Relaxed surfaces of FeCoAs4 (P2/m)

Miller indices refer to the conventional cell with roughly a = 5.2 Å, b = 3.0 Å, c = 6.0 Å, beta = 90.3°. A slab's termination, or an adsorbate's site, needn't be the most stable one. Unless it was free, the lattice is the bulk crystal's, which may come from another functional.

A (110) slab (16 As, 4 Co and 4 Fe atoms, net moment 0.3 μB), relaxed in RPBE:
24
Lattice="6.0043 0 0 0.0047 6.0676 0 0 0 22.9241" pbc="T T F"
As 5.154 2.564 7.212
As 3.859 5.574 7.215
Co 3.065 1.647 7.728
Fe 5.926 4.683 7.766
As 0.834 0.774 7.898
As 2.144 3.803 7.853
As 3.866 0.874 9.741
As 5.168 3.909 9.775
Fe 0.02 0.062 10.187
Co 2.996 3.073 10.209
As 0.822 2.209 10.624
As 2.179 5.255 10.578
As 3.83 2.299 12.346
As 5.187 5.346 12.3
Fe 5.984 1.425 12.737
Co 3.013 4.482 12.715
As 0.841 3.645 13.149
As 2.139 0.612 13.183
As 5.17 0.712 15.026
As 3.865 3.751 15.071
Fe 0.083 2.871 15.159
Co 2.944 5.908 15.196
As 2.15 1.98 15.709
As 0.856 4.991 15.712

A (110) slab with H added as an adsorbate (16 As, 4 Co, 4 Fe and 1 H atoms, net moment 0.6 μB), relaxed in RPBE with the first 12 atoms held:
25
Lattice="6.0043 0 0 0.0047 6.0676 0 0 0 22.9241" pbc="T T F"
As 5.154 2.564 5.962
As 3.859 5.574 5.965
Co 3.065 1.647 6.478
Fe 5.926 4.683 6.516
As 0.834 0.774 6.648
As 2.144 3.803 6.603
As 3.866 0.874 8.491
As 5.168 3.909 8.525
Fe 0.02 0.062 8.937
Co 2.996 3.073 8.959
As 2.179 5.255 9.328
As 0.822 2.209 9.374
As 3.824 2.298 11.087
As 5.178 5.344 11.063
Fe 5.98 1.421 11.473
Co 2.997 4.479 11.47
As 2.136 0.62 11.94
As 0.832 3.621 11.877
As 5.15 0.734 13.749
As 3.797 3.781 13.822
Fe 0.047 2.884 13.923
Co 2.94 5.962 13.958
As 2.139 2.011 14.523
As 0.818 5.081 14.583
H 0.518 5.218 16.09

A (110) slab with H added as an adsorbate (16 As, 4 Co, 4 Fe and 1 H atoms, net moment 1.1 μB), relaxed in RPBE with the first 12 atoms held:
25
Lattice="6.0043 0 0 0.0047 6.0676 0 0 0 22.9241" pbc="T T F"
As 5.154 2.564 5.962
As 3.859 5.574 5.965
Co 3.065 1.647 6.478
Fe 5.926 4.683 6.516
As 0.834 0.774 6.648
As 2.144 3.803 6.603
As 3.866 0.874 8.491
As 5.168 3.909 8.525
Fe 0.02 0.062 8.937
Co 2.996 3.073 8.959
As 2.179 5.255 9.328
As 0.822 2.209 9.374
As 3.836 2.302 11.087
As 5.188 5.35 11.056
Fe 5.993 1.444 11.5
Co 3.013 4.486 11.474
As 2.154 0.622 11.927
As 0.84 3.648 11.907
As 5.169 0.661 13.765
As 3.85 3.679 13.798
Co 2.945 5.848 13.933
Fe 0.044 2.781 14.001
As 0.889 4.919 14.373
As 2.161 1.909 14.473
H 5.602 2.506 15.436

A (110) slab with H added as an adsorbate (16 As, 4 Co, 4 Fe and 1 H atoms, net moment 1 μB), relaxed in RPBE with the first 12 atoms held:
25
Lattice="6.0043 0 0 0.0047 6.0676 0 0 0 22.9241" pbc="T T F"
As 5.154 2.564 5.962
As 3.859 5.574 5.965
Co 3.065 1.647 6.478
Fe 5.926 4.683 6.516
As 0.834 0.774 6.648
As 2.144 3.803 6.603
As 3.866 0.874 8.491
As 5.168 3.909 8.525
Fe 0.02 0.062 8.937
Co 2.996 3.073 8.959
As 2.179 5.255 9.328
As 0.822 2.209 9.374
As 5.189 5.348 11.046
As 3.832 2.301 11.087
Fe 5.985 1.432 11.49
Co 3.017 4.492 11.496
As 2.14 0.621 11.928
As 0.834 3.656 11.915
As 5.195 0.677 13.769
As 3.87 3.712 13.76
Fe 0.086 2.846 13.912
Co 2.986 5.83 14.008
As 2.133 1.954 14.385
As 0.833 4.949 14.505
H 3.362 5.612 15.439

A (110) slab with Cl added as an adsorbate (16 As, 1 Cl, 4 Co and 4 Fe atoms, net moment 0.6 μB), relaxed in RPBE with the first 12 atoms held:
25
Lattice="6.0043 0 0 0.0047 6.0676 0 0 0 22.9241" pbc="T T F"
As 5.154 2.564 5.962
As 3.859 5.574 5.965
Co 3.065 1.647 6.478
Fe 5.926 4.683 6.516
As 0.834 0.774 6.648
As 2.144 3.803 6.603
As 3.866 0.874 8.491
As 5.168 3.909 8.525
Fe 0.02 0.062 8.937
Co 2.996 3.073 8.959
As 2.179 5.255 9.328
As 0.822 2.209 9.374
As 3.825 2.299 11.087
As 5.176 5.347 11.061
Fe 5.982 1.422 11.477
Co 2.996 4.481 11.471
As 2.136 0.623 11.941
As 0.828 3.628 11.885
As 5.147 0.742 13.752
As 3.811 3.78 13.815
Fe 0.051 2.885 13.933
Co 2.942 5.961 13.956
As 2.143 2.011 14.509
As 0.839 5.063 14.549
Cl 0.472 5.151 16.769

A (110) slab with Cl added as an adsorbate (16 As, 1 Cl, 4 Co and 4 Fe atoms, net moment 1.1 μB), relaxed in RPBE with the first 12 atoms held:
25
Lattice="6.0043 0 0 0.0047 6.0676 0 0 0 22.9241" pbc="T T F"
As 5.154 2.564 5.962
As 3.859 5.574 5.965
Co 3.065 1.647 6.478
Fe 5.926 4.683 6.516
As 0.834 0.774 6.648
As 2.144 3.803 6.603
As 3.866 0.874 8.491
As 5.168 3.909 8.525
Fe 0.02 0.062 8.937
Co 2.996 3.073 8.959
As 2.179 5.255 9.328
As 0.822 2.209 9.374
As 5.187 5.34 11.049
As 3.835 2.296 11.071
Fe 5.99 1.424 11.524
Co 3.011 4.48 11.469
As 2.158 0.624 11.936
As 0.833 3.629 11.895
As 3.87 3.756 13.716
As 5.165 0.774 13.795
Fe 0.096 2.904 13.954
Co 2.997 5.934 13.955
As 0.903 5.071 14.367
As 2.227 1.996 14.461
Cl 0.027 3.856 16.272

A (110) slab with Cl added as an adsorbate (16 As, 1 Cl, 4 Co and 4 Fe atoms, net moment 0.7 μB), relaxed in RPBE with the first 12 atoms held:
25
Lattice="6.0043 0 0 0.0047 6.0676 0 0 0 22.9241" pbc="T T F"
As 5.154 2.564 5.962
As 3.859 5.574 5.965
Co 3.065 1.647 6.478
Fe 5.926 4.683 6.516
As 0.834 0.774 6.648
As 2.144 3.803 6.603
As 3.866 0.874 8.491
As 5.168 3.909 8.525
Fe 0.02 0.062 8.937
Co 2.996 3.073 8.959
As 2.179 5.255 9.328
As 0.822 2.209 9.374
As 3.845 2.306 11.061
As 5.191 5.345 11.052
Fe 5.994 1.452 11.476
Co 3.013 4.475 11.489
As 2.15 0.653 11.909
As 0.829 3.659 12.025
As 5.19 0.59 13.618
As 3.787 3.691 13.722
Co 2.961 5.869 13.854
Fe 0.004 2.74 14.224
As 0.894 4.981 14.435
As 2.227 1.896 14.545
Cl 5.333 2.39 16.31
